Relaxed crystal structures

P4S6 (F-43m), relaxed in r2SCAN+rVV10:
{"group": "F-43m", "cell": {"a": 10.109}, "sites": [["P", "16e", 0.1242, 0.1242, 0.1242], ["S", "24f", 0.2388, 0, 0]]}

As2Te3 (Pnma), no spin, relaxed in r2SCAN+rVV10:
{"group": "Pnma", "cell": {"a": 15.525, "b": 3.982, "c": 10.489}, "sites": [["As", "4c", 0.0353, 0.25, 0.1457], ["As", "4c", 0.3885, 0.25, 0.936], ["Te", "4c", 0.0392, 0.25, 0.6757], ["Te", "4c", 0.1879, 0.25, 0.2983], ["Te", "4c", 0.3838, 0.25, 0.5026]]}

Sb2Se3 (C2/m), no spin, relaxed in r2SCAN+rVV10:
{"group": "C2/m", "cell": {"a": 14.103, "b": 4, "c": 9.907, "beta": 96.72}, "sites": [["Sb", "4i", 0.1142, 0, 0.4523], ["Sb", "4i", 0.3045, 0, 0.8634], ["Se", "4i", 0.1247, 0, 0.9608], ["Se", "4i", 0.2759, 0, 0.3449], ["Se", "4i", 0.4691, 0, 0.7087]]}
